Relaxed point defects in Ca2InN (P63/mmc)

Each is one defect in a periodic cell, named by the atoms that it adds and removes. Nearby atoms may have rearranged, and its site needn't be the most stable one. Unless it was free, the lattice is the bulk crystal's, which may come from another functional.

One In vacancy (Ca28In13N14), relaxed in r2SCAN:
55
Lattice="7.0507 6.1061 0 8.8134 -3.053 0 3.5253 0 -17.1019" pbc="T T T"
N 6.986 -0.013 -17.073
N 14.042 -0.011 -17.077
N 19.343 3.053 -17.065
N 10.507 0 -16.961
Ca 10.521 4.056 -15.919
Ca 10.493 -2.095 -15.826
Ca 5.268 0.996 -15.795
Ca 8.706 1.024 -15.779
Ca 15.824 1.032 -15.819
Ca 12.308 1.064 -15.841
Ca 14.034 4.032 -15.834
In 6.993 -0.366 -12.832
In 13.833 1.47 -12.823
In 6.945 2.404 -12.817
In 15.995 3.637 -12.818
In 11.945 3.667 -12.843
In 9.053 4.475 -12.837
Ca 5.281 1.039 -9.859
Ca 8.705 1.046 -9.873
Ca 10.487 -2.081 -9.821
Ca 12.335 1.074 -9.807
Ca 7.003 4.104 -9.805
Ca 10.52 4.074 -9.768
Ca 14.052 4.05 -9.82
N 10.517 0.015 -8.678
N 3.482 0.014 -8.618
N 6.994 0.021 -8.581
N 14.047 0.01 -8.554
N 8.76 3.052 -8.54
N 12.299 3.058 -8.521
N 15.822 3.067 -8.503
Ca 12.271 -1.015 -7.377
Ca 5.245 -0.993 -7.327
Ca 8.761 -0.973 -7.342
Ca 6.987 2.049 -7.277
Ca 10.529 2.013 -7.335
Ca 14.062 2.052 -7.231
Ca 8.767 5.086 -7.246
In 9.708 -2.292 -4.269
In 7.048 -0.656 -4.256
In 3.927 0.404 -4.283
In 12.739 0.512 -4.291
In 8.91 1.742 -4.289
In 11.627 3.355 -4.283
In 6.934 4.022 -4.264
Ca 6.977 2.002 -1.273
Ca 10.545 2.008 -1.26
Ca 14.048 2.029 -1.303
Ca 8.772 5.081 -1.293
Ca 5.232 -1.01 -1.196
Ca 8.75 -1.011 -1.174
Ca 3.446 2.022 -1.223
N 8.761 3.031 -0.058
N 5.225 3.033 -0.014
N 12.297 3.045 -0.021
